Relaxed structures from a DFT study of interstitial H in amorphous In-Ga-Zn oxide (In:Ga:Zn = 1:2:1)

They can include metastable forms and reference structures, such as a clean host or a free molecule. Learned potentials proposed many of the starting structures, and made any amorphous part.

A periodic cell (Ga36HIn18O99Zn18, charge +1), relaxed in HSE06:
172
Lattice="12.9681 0 0 0 12.9681 0 0 0 12.9681" pbc="T T T"
In 8.53 12.804 0.047
Ga 1.167 6.349 0.125
Ga 11.419 8.417 0.104
Ga 5.834 10.68 0.108
O 0.055 1.383 0.202
O 2.651 7.578 0.221
O 2.215 12.521 0.334
O 11.691 10.261 0.367
O 12.816 4.973 0.498
O 5.389 5.428 0.531
Zn 2.24 3.263 0.67
O 2.644 5.137 0.691
O 6.873 9.225 0.695
O 12.957 7.691 0.842
O 9.734 8.287 0.845
Ga 8.636 9.835 0.791
In 11.12 1.374 1.064
O 7.236 11.729 1.135
O 4.733 11.819 1.114
O 3.276 1.722 1.173
O 7.679 3.631 1.214
Ga 9.289 6.531 1.289
Zn 3.982 6.646 1.265
Ga 1.442 0.92 1.405
O 1.767 10.093 1.385
O 9.112 1.122 1.6
Ga 6.642 5.056 1.816
O 7.622 6.574 2.007
Ga 12.72 4.167 2.149
Ga 0.783 8.804 2.12
Ga 11.288 10.916 2.101
O 1.056 2.74 2.214
O 11.253 3.071 2.297
Zn 6.453 8.162 2.3
O 9.464 10.637 2.31
Ga 6.047 12.539 2.344
O 11.705 12.659 2.254
O 6.299 1.423 2.373
Ga 7.929 2.22 2.431
O 10.582 5.902 2.399
In 2.934 11.526 2.384
Zn 4.405 1.866 2.74
O 4.655 7.557 2.775
O 1.308 12.792 2.868
O 12.252 9.586 2.986
O 1.752 7.768 3.28
O 4.323 12.951 3.395
O 6.217 4.665 3.538
O 0.513 4.832 3.704
O 3.62 3.281 3.774
Ga 12.707 0.067 3.918
O 8.747 2.98 3.908
Ga 3.437 8.392 3.867
O 7.328 8.812 3.891
O 3.543 10.233 3.902
O 6.774 11.836 3.906
Ga 10.609 2.81 4.02
In 1.645 3.069 4.245
Ga 10.684 6.11 4.173
In 8.406 10.629 4.168
Zn 0.679 6.655 4.401
O 11.267 1.208 4.532
Ga 4.811 4.267 4.688
O 11.836 7.396 4.829
Ga 11.713 9.522 4.763
O 12.049 11.578 4.933
O 0.99 1.237 4.99
O 11.073 4.382 4.957
O 9.125 6.407 5.142
O 9.911 9.471 5.139
In 5.222 12.395 5.139
In 7.706 4.291 5.158
Ga 7.66 7.623 5.187
O 5.973 3.171 5.636
O 3.287 8.262 5.724
Zn 3.07 10.202 5.879
Zn 10.594 12.843 5.898
O 4.104 5.333 6.016
O 6.856 6.124 5.967
O 1.718 11.535 6.132
Ga 2.022 0.392 6.206
O 8.792 11.524 6.21
O 1.561 3.651 6.294
O 12.701 9.444 6.331
In 12.612 4.487 6.421
O 0.824 6.347 6.366
O 3.81 0.396 6.516
O 4.93 10.784 6.631
O 6.208 0.422 6.749
O 9.347 1.225 6.706
Zn 2.745 6.695 6.686
O 7.623 8.731 6.688
Ga 0.037 11.201 6.824
Ga 9.178 9.745 6.902
O 8.803 4.127 6.978
In 12.289 7.604 7.145
Ga 5.485 5.84 7.17
In 9.321 6.221 7.278
O 11.802 2.781 7.418
Zn 5.858 9.213 7.38
In 5.506 2.41 7.456
Ga 9.951 2.712 7.451
O 11.645 12.232 7.479
O 11.374 5.669 7.691
O 10.203 8.143 7.654
In 8.047 12.954 7.696
Ga 4.967 12.272 7.806
O 1.239 0.7 7.886
Ga 2.435 3.899 7.883
O 5.201 7.428 8.008
O 5.953 4.465 8.243
O 2.763 5.641 8.436
O 3.698 2.673 8.469
Ga 0.039 1.942 8.553
O 9.164 10.359 8.693
O 0.921 10.969 8.677
O 6.959 1.981 8.917
Zn 10.601 11.764 8.944
O 6.514 12.126 8.98
O 1.079 3.405 9.063
O 12.701 8.23 9.138
O 3.741 11.92 9.131
Ga 1.96 12.423 9.107
In 7.681 3.983 9.218
O 9.677 3.071 9.293
O 8.903 5.777 9.322
Zn 10.672 4.788 9.373
O 5.923 9.509 9.461
O 9.228 0.007 9.57
In 10.32 8.667 9.725
Ga 5.428 7.774 9.815
Ga 0.253 9.87 9.954
O 12.206 1.498 10.175
Ga 2.969 5.975 10.22
In 7.737 10.396 10.262
O 11.396 10.425 10.261
Zn 4.769 10.88 10.375
O 1.972 0.607 10.517
In 6.534 0.68 10.512
In 3.264 2.376 10.5
Zn 12.692 6.81 10.465
O 3.675 7.66 10.458
In 10.12 1.533 10.691
O 11.907 4.996 10.737
O 8.523 8.514 10.674
Zn 0.57 4.037 10.877
O 6.348 6.633 10.881
O 3.996 4.66 11.047
Zn 8.347 6.663 11.142
O 1.365 6.047 11.196
O 7.134 4.054 11.296
O 1.434 9.566 11.32
O 4.744 1.215 11.364
O 11.308 7.773 11.398
Ga 0.411 0.756 11.482
O 6.455 11.574 11.492
O 12.917 11.938 11.558
Ga 5.662 5.133 11.689
O 7.988 1.461 11.806
O 1.794 2.958 11.793
Ga 2.998 8.748 11.854
Ga 11.148 11.368 11.912
O 4.365 9.95 12.023
O 9.175 10.849 12.233
O 10.532 0.137 12.307
O 10.149 2.977 12.331
Ga 8.322 3.29 12.496
Zn 11.041 4.775 12.492
O 9.261 5.653 12.612
Zn 1.17 10.989 12.743
H 3.134 5.061 12.814
Zn 3.919 0.326 12.853

A periodic cell (Ga36HIn18O99Zn18, charge -1), relaxed in r2SCAN:
172
Lattice="12.9681 0 0 0 12.9681 0 0 0 12.9681" pbc="T T T"
Ga 11.446 8.408 0.141
Ga 5.9 10.648 0.079
O 0.051 1.408 0.169
Ga 1.201 6.266 0.23
O 2.677 7.52 0.22
O 2.237 12.564 0.343
O 12.709 4.947 0.446
O 11.819 10.249 0.381
O 5.25 5.247 0.519
Zn 2.551 3.5 0.655
O 6.938 9.186 0.676
O 0.004 7.658 0.874
O 9.763 8.287 0.885
Ga 8.67 9.861 0.862
In 11.103 1.374 1.005
O 3.341 1.787 1.067
O 4.804 11.765 1.099
O 7.683 3.629 1.175
Ga 9.236 6.538 1.244
O 7.359 11.643 1.223
O 2.295 5.227 1.327
O 1.841 10.08 1.334
Ga 1.493 1.031 1.356
Zn 3.825 6.431 1.374
O 9.091 1.09 1.504
Ga 6.585 5.02 1.757
O 7.542 6.56 1.908
Ga 12.815 4.124 2.085
Ga 0.841 8.804 2.086
Ga 11.355 10.915 2.103
O 1.116 2.728 2.215
Zn 6.405 8.151 2.245
O 11.718 12.671 2.224
O 6.314 1.396 2.306
O 11.295 3.057 2.264
In 2.961 11.566 2.332
Ga 6.086 12.503 2.311
Ga 7.942 2.195 2.365
O 10.482 5.865 2.377
O 9.555 10.587 2.385
Zn 4.434 1.865 2.657
O 4.642 7.514 2.749
O 1.333 12.851 2.825
O 12.324 9.587 2.986
O 4.328 0.002 3.345
O 1.765 7.808 3.317
O 6.213 4.665 3.505
O 3.658 3.224 3.78
O 0.401 4.772 3.779
Ga 3.474 8.406 3.848
Ga 12.724 0.082 3.878
O 8.741 2.956 3.853
O 7.307 8.818 3.85
O 3.564 10.255 3.886
O 6.793 11.863 3.915
Ga 10.608 2.805 3.962
Ga 10.643 6.106 4.135
In 1.667 3.047 4.229
In 8.417 10.638 4.175
Zn 0.673 6.639 4.333
O 11.255 1.203 4.505
Ga 4.828 4.25 4.68
Ga 11.723 9.48 4.739
O 11.82 7.377 4.784
O 12.061 11.579 4.9
O 0.956 1.234 4.996
O 10.953 4.374 4.955
In 7.735 4.315 5.106
O 9.082 6.421 5.116
In 5.201 12.398 5.102
Ga 7.608 7.639 5.167
O 9.922 9.456 5.153
O 6.019 3.158 5.601
O 3.362 8.275 5.723
O 6.791 6.137 5.919
Zn 3.083 10.214 5.865
Zn 10.581 12.843 5.865
O 4.081 5.292 6.024
O 1.724 11.535 6.113
Ga 2.02 0.4 6.192
O 8.796 11.539 6.215
O 1.547 3.638 6.28
In 12.604 4.511 6.292
O 0.839 6.365 6.306
O 12.73 9.426 6.302
O 3.814 0.425 6.461
O 4.958 10.769 6.581
O 6.213 0.391 6.737
O 9.357 1.257 6.667
Zn 2.747 6.723 6.653
O 7.627 8.726 6.695
Ga 0.027 11.2 6.786
Ga 9.191 9.758 6.906
O 8.788 4.152 6.965
Ga 5.466 5.843 7.175
In 12.32 7.602 7.171
In 9.309 6.264 7.262
In 5.507 2.392 7.416
Ga 9.98 2.748 7.402
O 11.835 2.832 7.398
Zn 5.832 9.199 7.375
O 11.608 12.203 7.437
O 11.373 5.679 7.634
In 8.052 0.047 7.728
O 10.231 8.171 7.673
Ga 2.449 3.948 7.838
Ga 4.965 12.242 7.783
O 1.207 0.724 7.856
O 5.232 7.428 8.037
O 5.952 4.451 8.216
O 3.685 2.677 8.374
O 2.715 5.701 8.392
Ga 0.08 2.022 8.551
O 9.158 10.37 8.695
O 0.856 10.996 8.659
O 6.997 1.949 8.869
O 3.624 11.791 8.934
Zn 10.638 11.747 8.954
O 6.464 12.141 9.019
O 1.171 3.424 9.129
Ga 1.921 12.449 9.081
In 7.691 3.974 9.183
O 12.779 8.2 9.163
O 9.7 3.093 9.252
Zn 10.687 4.818 9.333
O 8.902 5.805 9.308
O 9.273 0.006 9.53
O 5.808 9.577 9.453
In 10.285 8.674 9.77
Ga 5.374 7.824 9.863
Ga 0.296 9.858 9.957
O 12.228 1.541 10.155
Ga 2.913 5.995 10.203
In 7.653 10.414 10.182
O 11.426 10.406 10.26
In 3.24 2.532 10.45
O 3.595 7.69 10.399
Zn 4.575 10.941 10.435
O 2 0.659 10.486
In 6.417 0.714 10.537
Zn 12.71 6.806 10.521
O 8.432 8.513 10.623
In 10.128 1.55 10.658
O 11.902 4.995 10.71
O 4.009 4.65 10.835
O 6.27 6.657 10.937
Zn 0.556 4.041 10.994
Zn 8.263 6.661 11.126
O 1.361 6.014 11.25
O 7.137 4.105 11.257
O 1.533 9.635 11.304
O 4.833 1.653 11.417
O 11.308 7.782 11.418
H 4.321 12.251 11.402
Ga 0.433 0.785 11.462
O 12.947 11.957 11.532
O 6.792 11.671 11.624
O 7.992 1.482 11.733
Ga 5.587 5.091 11.662
O 1.833 3.013 11.881
Ga 3.041 8.714 11.903
Ga 11.188 11.352 11.93
O 4.569 9.73 12.005
O 10.538 0.137 12.245
O 10.135 2.994 12.3
O 9.332 10.782 12.31
Ga 8.291 3.268 12.445
Zn 10.992 4.794 12.472
O 9.229 5.684 12.557
Zn 3.905 0.35 12.657
Zn 1.201 11.03 12.733
In 8.487 12.733 12.883

A periodic cell (Ga36HIn18O99Zn18, charge -1), relaxed in HSE06:
172
Lattice="12.9681 0 0 0 12.9681 0 0 0 12.9681" pbc="T T T"
Ga 5.91 10.654 0.07
O 0.06 1.397 0.168
Ga 1.194 6.275 0.233
O 2.67 7.528 0.205
Ga 11.436 8.428 0.158
O 2.265 12.565 0.339
O 11.825 10.26 0.416
O 12.698 4.959 0.451
O 5.257 5.251 0.506
Zn 2.552 3.499 0.636
O 6.937 9.213 0.714
O 12.967 7.671 0.877
O 9.763 8.31 0.916
Ga 8.668 9.886 0.898
In 11.119 1.354 1.013
O 3.351 1.795 1.072
O 4.821 11.764 1.105
O 7.664 3.613 1.159
Ga 9.217 6.564 1.249
O 7.372 11.668 1.218
Ga 1.512 1.029 1.348
O 2.295 5.23 1.305
Zn 3.824 6.438 1.353
O 1.829 10.092 1.352
O 9.099 1.117 1.474
Ga 6.582 5.011 1.75
O 7.522 6.556 1.904
Ga 12.835 4.111 2.068
Ga 0.826 8.818 2.093
Ga 11.343 10.921 2.137
O 1.129 2.723 2.211
O 11.307 3.053 2.244
O 11.711 12.675 2.242
O 6.331 1.385 2.348
Zn 6.399 8.151 2.27
In 2.969 11.566 2.331
Ga 6.1 12.496 2.319
Ga 7.95 2.199 2.363
O 10.429 5.865 2.394
O 9.548 10.594 2.432
Zn 4.436 1.85 2.668
O 4.625 7.515 2.744
O 1.337 12.847 2.806
O 12.314 9.593 3.01
O 1.744 7.81 3.313
O 4.34 12.953 3.355
O 6.213 4.621 3.492
O 8.754 2.971 3.844
O 3.658 3.208 3.801
O 0.417 4.762 3.756
Ga 3.453 8.398 3.839
Ga 12.745 0.097 3.88
Ga 10.623 2.825 3.945
O 7.317 8.807 3.875
O 3.54 10.242 3.868
O 6.791 11.844 3.922
Ga 10.623 6.095 4.141
In 1.67 3.058 4.226
In 8.407 10.626 4.208
Zn 0.665 6.622 4.326
O 11.29 1.243 4.507
Ga 4.831 4.243 4.679
Ga 11.696 9.37 4.737
O 11.81 7.364 4.76
O 10.982 4.382 4.947
O 12.082 11.62 4.912
O 1.005 1.234 4.976
In 7.724 4.291 5.113
In 5.227 12.424 5.11
O 9.098 6.432 5.165
Ga 7.618 7.626 5.185
O 9.914 9.452 5.179
O 6.013 3.158 5.617
O 3.348 8.269 5.71
Zn 3.089 10.216 5.843
O 6.765 6.117 5.857
Zn 10.616 12.874 5.866
O 4.079 5.28 6.021
O 1.72 11.526 6.126
Ga 2.025 0.384 6.191
O 8.761 11.514 6.232
O 1.531 3.659 6.276
In 12.597 4.516 6.311
O 0.817 6.376 6.307
O 12.697 9.412 6.295
O 3.815 0.396 6.465
Zn 2.741 6.715 6.648
O 4.962 10.776 6.569
O 9.35 1.248 6.661
O 7.629 8.7 6.716
Ga 0.001 11.198 6.731
O 6.208 0.405 6.753
O 8.807 4.153 6.943
Ga 9.182 9.747 6.926
Ga 5.478 5.831 7.148
In 12.341 7.61 7.219
In 9.348 6.254 7.279
In 5.516 2.406 7.437
Ga 9.971 2.739 7.394
O 11.825 2.836 7.406
Zn 5.821 9.192 7.358
O 11.605 12.191 7.436
In 8.049 0.04 7.72
O 11.392 5.684 7.651
O 10.245 8.166 7.715
O 1.209 0.733 7.846
Ga 2.438 3.947 7.834
Ga 4.952 12.238 7.776
O 5.228 7.408 8.013
O 5.983 4.456 8.198
O 3.687 2.693 8.37
O 2.697 5.695 8.394
Ga 0.076 2.017 8.547
O 9.152 10.37 8.707
O 0.842 11.003 8.658
O 6.979 1.95 8.888
O 3.615 11.797 8.935
Zn 10.639 11.75 8.958
O 6.457 12.136 9.012
O 1.16 3.42 9.117
Ga 1.908 12.447 9.065
O 9.688 3.084 9.239
In 7.691 3.966 9.196
O 12.811 8.206 9.182
Zn 10.682 4.797 9.343
O 8.897 5.786 9.298
O 5.788 9.556 9.433
O 9.283 0.032 9.5
Ga 5.364 7.801 9.833
In 10.278 8.707 9.796
Ga 0.3 9.873 9.96
O 12.226 1.534 10.149
In 7.612 10.392 10.143
Ga 2.905 5.99 10.201
O 11.428 10.421 10.274
In 3.236 2.525 10.439
O 3.598 7.679 10.395
Zn 4.55 10.935 10.426
O 1.989 0.658 10.471
In 6.396 0.687 10.536
Zn 12.697 6.818 10.544
In 10.13 1.549 10.647
O 8.43 8.531 10.628
O 11.894 5.006 10.717
O 4.009 4.653 10.824
O 6.265 6.649 10.912
Zn 0.559 4.057 10.98
Zn 8.258 6.67 11.117
O 7.135 4.102 11.257
O 1.358 6.018 11.251
O 1.554 9.654 11.293
O 4.831 1.667 11.393
O 11.312 7.828 11.426
H 4.456 12.294 11.378
Ga 0.43 0.78 11.455
O 12.95 11.957 11.549
O 6.836 11.634 11.615
O 7.964 1.447 11.728
Ga 5.585 5.09 11.653
O 1.837 3.017 11.86
Ga 3.045 8.713 11.889
O 4.557 9.75 12.001
Ga 11.201 11.357 11.958
O 10.547 0.153 12.236
O 10.094 3.005 12.255
Ga 8.256 3.214 12.436
O 9.369 10.801 12.373
Zn 10.969 4.793 12.474
O 9.242 5.742 12.56
Zn 3.927 0.359 12.661
Zn 1.22 11.033 12.737
In 8.504 12.73 12.877

A periodic cell (Ga36HIn18O99Zn18, charge -1), relaxed in r2SCAN:
172
Lattice="12.9681 0 0 0 12.9681 0 0 0 12.9681" pbc="T T T"
Ga 11.405 8.409 0.123
Ga 5.764 10.647 0.095
O 0.068 1.418 0.18
Ga 1.179 6.25 0.246
O 2.636 7.512 0.259
O 2.256 12.583 0.286
O 11.805 10.237 0.376
O 12.714 4.929 0.465
O 5.226 5.233 0.535
Zn 2.56 3.513 0.665
O 6.844 9.231 0.715
O 12.932 7.647 0.856
O 9.715 8.277 0.868
Ga 8.611 9.847 0.861
In 11.121 1.383 1.012
O 7.256 11.735 1.043
O 3.366 1.814 1.105
O 4.726 11.825 1.119
O 7.685 3.644 1.175
Ga 9.215 6.523 1.241
Ga 1.516 1.042 1.342
O 2.275 5.221 1.358
Zn 3.802 6.419 1.392
O 1.795 10.101 1.369
O 9.108 1.079 1.517
Ga 6.571 5.018 1.768
O 7.509 6.573 1.862
Ga 12.828 4.107 2.103
Ga 0.795 8.793 2.071
Ga 11.3 10.9 2.09
O 1.129 2.717 2.233
O 11.709 12.647 2.201
O 6.315 1.421 2.328
O 11.302 3.052 2.282
Zn 6.371 8.139 2.274
Ga 6.084 12.537 2.281
Ga 7.956 2.206 2.351
O 10.46 5.855 2.371
O 9.483 10.611 2.368
In 2.941 11.557 2.375
Zn 4.438 1.883 2.718
O 4.614 7.496 2.768
O 1.332 12.85 2.787
O 12.251 9.543 2.95
O 1.726 7.816 3.316
O 4.313 0.02 3.377
O 6.229 4.689 3.524
Ga 12.741 0.059 3.849
O 8.75 2.972 3.834
O 3.657 3.257 3.8
O 0.406 4.758 3.795
O 6.764 11.812 3.849
Ga 3.438 8.393 3.852
O 7.311 8.797 3.85
O 3.581 10.241 3.893
Ga 10.609 2.79 3.982
Ga 10.642 6.082 4.131
In 8.409 10.623 4.184
In 1.67 3.041 4.252
Zn 0.673 6.621 4.349
O 11.308 1.193 4.481
Ga 4.838 4.281 4.687
Ga 11.721 9.432 4.72
O 11.816 7.355 4.779
O 12.113 11.544 4.854
O 1.002 1.2 4.988
O 10.957 4.364 4.963
In 7.757 4.293 5.136
O 9.085 6.408 5.113
O 9.927 9.442 5.147
In 5.214 12.381 5.1
Ga 7.619 7.633 5.179
O 6.015 3.183 5.614
O 3.331 8.259 5.723
Zn 3.108 10.192 5.879
Zn 10.617 12.891 5.86
O 4.081 5.311 6.025
O 6.817 6.137 5.954
O 1.764 11.523 6.114
Ga 2.036 0.391 6.219
O 8.823 11.56 6.152
O 1.542 3.615 6.307
In 12.589 4.484 6.326
O 0.83 6.341 6.321
O 12.753 9.394 6.27
O 3.826 0.391 6.522
O 9.312 1.365 6.455
O 4.955 10.771 6.611
O 6.228 0.431 6.672
Zn 2.734 6.709 6.669
O 7.638 8.76 6.677
Ga 0.048 11.177 6.703
Ga 9.213 9.78 6.898
O 8.786 4.153 7.004
Ga 5.464 5.847 7.178
In 12.314 7.592 7.176
In 9.304 6.258 7.263
In 5.515 2.4 7.424
O 11.821 2.795 7.424
Zn 5.873 9.216 7.406
O 11.661 12.182 7.371
Ga 9.957 2.687 7.468
In 8.094 0.093 7.6
O 11.37 5.679 7.643
O 10.223 8.17 7.667
Ga 4.992 12.262 7.791
O 1.233 0.716 7.883
Ga 2.455 3.93 7.861
O 5.217 7.434 8.029
O 5.934 4.465 8.237
O 3.697 2.662 8.401
O 2.733 5.683 8.408
Ga 0.088 2.01 8.567
O 9.193 10.426 8.659
O 0.917 10.972 8.656
O 7.004 1.97 8.869
Zn 10.678 11.783 8.917
O 6.556 12.144 8.895
O 9.615 0.383 9.086
O 1.173 3.42 9.135
O 3.724 11.898 9.093
Ga 1.947 12.433 9.1
In 7.688 4.01 9.188
O 12.758 8.206 9.158
O 9.7 3.181 9.288
O 8.889 5.866 9.324
Zn 10.684 4.881 9.359
O 5.849 9.544 9.459
Ga 5.382 7.802 9.849
In 10.247 8.713 9.751
Ga 0.266 9.867 9.94
O 12.28 1.598 10.206
Ga 2.926 5.949 10.223
O 11.406 10.442 10.246
In 7.657 10.536 10.218
O 3.611 7.651 10.433
Zn 4.604 10.847 10.421
O 2.007 0.635 10.507
In 6.558 0.648 10.499
In 3.271 2.456 10.471
Zn 12.714 6.829 10.537
In 10.172 1.61 10.653
O 11.922 5.008 10.726
O 8.413 8.599 10.655
H 8.339 12.232 10.714
O 4.035 4.605 10.852
Zn 0.568 4.018 10.988
O 6.277 6.681 10.968
Zn 8.275 6.727 11.127
O 4.778 1.291 11.323
O 7.116 4.109 11.26
O 1.368 6.01 11.26
O 1.408 9.553 11.339
O 11.264 7.787 11.396
Ga 0.448 0.768 11.483
O 6.141 11.587 11.48
O 12.958 11.945 11.539
O 8.03 1.555 11.733
Ga 5.594 5.113 11.682
O 1.875 3.013 11.886
Ga 2.936 8.664 11.892
Ga 11.193 11.351 11.935
O 4.287 9.865 12.065
O 10.58 0.157 12.206
O 10.172 3.009 12.335
Ga 8.335 3.358 12.442
O 9.334 10.794 12.4
Zn 11.013 4.808 12.482
O 9.209 5.656 12.546
Zn 1.208 11.017 12.739
Zn 3.96 0.367 12.786
In 8.55 12.784 12.85

A periodic cell (Ga36HIn18O99Zn18, charge -1), relaxed in HSE06:
172
Lattice="12.9681 0 0 0 12.9681 0 0 0 12.9681" pbc="T T T"
O 0.076 1.433 0.143
Ga 5.773 10.664 0.101
Ga 11.398 8.446 0.177
O 2.279 12.614 0.237
Ga 1.17 6.284 0.262
O 2.636 7.524 0.258
O 12.703 4.973 0.454
O 5.212 5.223 0.51
O 11.806 10.266 0.459
Zn 2.601 3.537 0.632
O 6.848 9.27 0.774
O 12.926 7.68 0.907
O 9.714 8.309 0.934
Ga 8.614 9.881 0.928
In 11.136 1.39 0.984
O 7.258 11.764 1.043
O 3.393 1.839 1.097
O 7.669 3.631 1.139
O 4.731 11.837 1.13
Ga 9.168 6.557 1.226
Ga 1.547 1.064 1.288
O 2.259 5.229 1.351
Zn 3.798 6.422 1.382
O 1.792 10.134 1.418
O 9.117 1.123 1.475
Ga 6.556 5.001 1.742
O 7.46 6.572 1.843
Ga 12.874 4.102 2.056
Ga 0.774 8.842 2.113
O 1.137 2.706 2.22
O 11.302 3.102 2.189
Ga 11.284 10.953 2.166
O 11.693 12.703 2.227
O 6.327 1.423 2.35
Ga 7.958 2.218 2.34
Zn 6.35 8.144 2.304
Ga 6.087 12.548 2.286
O 10.349 5.836 2.379
O 9.473 10.632 2.448
In 2.964 11.572 2.399
Zn 4.438 1.886 2.733
O 1.353 12.866 2.717
O 4.588 7.49 2.777
O 12.244 9.603 3.03
O 1.695 7.838 3.338
O 4.327 0.023 3.402
O 6.221 4.6 3.478
Ga 12.82 0.16 3.809
O 8.769 2.985 3.815
O 3.654 3.275 3.798
O 0.413 4.742 3.759
O 6.756 11.812 3.841
Ga 10.635 2.878 3.895
Ga 3.415 8.392 3.855
O 7.277 8.781 3.908
O 3.572 10.233 3.892
Ga 10.565 6.047 4.12
In 1.68 3.065 4.243
In 8.362 10.601 4.234
Zn 0.665 6.585 4.328
O 11.482 1.399 4.465
Ga 4.84 4.289 4.687
O 11.782 7.283 4.711
Ga 11.626 9.178 4.705
O 1.146 1.196 4.944
O 10.967 4.389 4.95
O 12.153 11.759 4.879
In 7.729 4.26 5.127
In 5.263 12.409 5.116
O 9.055 6.386 5.168
Ga 7.571 7.575 5.194
O 9.89 9.426 5.182
O 5.997 3.169 5.615
O 3.328 8.247 5.719
O 6.675 6.075 5.793
Zn 10.9 0.165 5.895
Zn 3.146 10.188 5.883
O 4.036 5.263 6.048
O 1.768 11.486 6.139
Ga 2.066 0.347 6.221
O 12.669 9.377 6.222
O 8.528 11.362 6.227
O 1.504 3.651 6.296
In 12.566 4.485 6.335
O 0.793 6.372 6.313
O 9.367 1.291 6.448
O 3.849 0.333 6.535
O 4.993 10.76 6.609
Ga 0.002 11.176 6.562
O 6.242 0.456 6.692
Zn 2.715 6.704 6.666
O 7.658 8.553 6.779
Ga 9.161 9.695 6.935
O 8.793 4.139 6.967
Ga 5.448 5.835 7.149
In 9.349 6.252 7.285
In 12.359 7.609 7.266
In 5.526 2.416 7.439
Ga 9.935 2.675 7.441
O 11.806 2.769 7.407
Zn 5.892 9.192 7.401
O 11.694 12.172 7.397
In 8.109 0.013 7.555
O 11.393 5.671 7.66
O 10.27 8.14 7.716
Ga 2.436 3.94 7.846
Ga 5.002 12.245 7.793
O 1.25 0.719 7.86
O 5.204 7.41 8.015
O 5.972 4.476 8.204
O 3.695 2.69 8.381
O 2.683 5.69 8.414
Ga 0.092 1.994 8.553
O 9.223 10.377 8.673
O 0.943 10.961 8.694
O 6.98 1.993 8.889
Zn 10.675 11.763 8.912
O 6.562 12.143 8.895
O 9.571 0.345 9.078
O 1.153 3.415 9.117
O 3.739 11.901 9.101
Ga 1.954 12.424 9.082
In 7.687 4.003 9.194
O 12.781 8.227 9.208
O 9.688 3.152 9.256
O 8.89 5.831 9.309
Zn 10.688 4.839 9.365
O 5.865 9.521 9.452
Ga 5.379 7.783 9.829
In 10.269 8.737 9.791
Ga 0.278 9.905 9.987
O 12.263 1.552 10.17
Ga 2.918 5.957 10.22
In 7.657 10.52 10.203
O 11.41 10.46 10.287
In 3.263 2.449 10.442
O 3.619 7.649 10.435
Zn 4.623 10.834 10.418
In 6.535 0.637 10.469
O 1.982 0.655 10.466
In 10.165 1.581 10.615
Zn 12.704 6.848 10.589
O 11.917 5.023 10.73
O 8.436 8.612 10.677
H 8.395 12.128 10.717
O 4.043 4.616 10.818
O 6.28 6.667 10.942
Zn 0.582 4.048 10.976
Zn 8.274 6.734 11.108
O 4.771 1.3 11.289
O 7.113 4.095 11.255
O 1.372 6.028 11.272
O 11.283 7.841 11.444
O 1.423 9.556 11.375
Ga 0.435 0.744 11.457
O 6.145 11.596 11.481
O 12.964 11.929 11.575
O 8.006 1.495 11.707
Ga 5.593 5.108 11.662
O 1.906 3.048 11.861
Ga 2.953 8.666 11.892
Ga 11.205 11.352 11.985
O 4.309 9.859 12.07
O 10.586 0.17 12.193
O 10.129 3.015 12.26
Ga 8.295 3.276 12.418
Zn 10.982 4.81 12.481
O 9.222 5.726 12.538
O 9.375 10.817 12.495
Zn 3.992 0.39 12.786
Zn 1.246 11.026 12.762
In 8.565 12.779 12.853
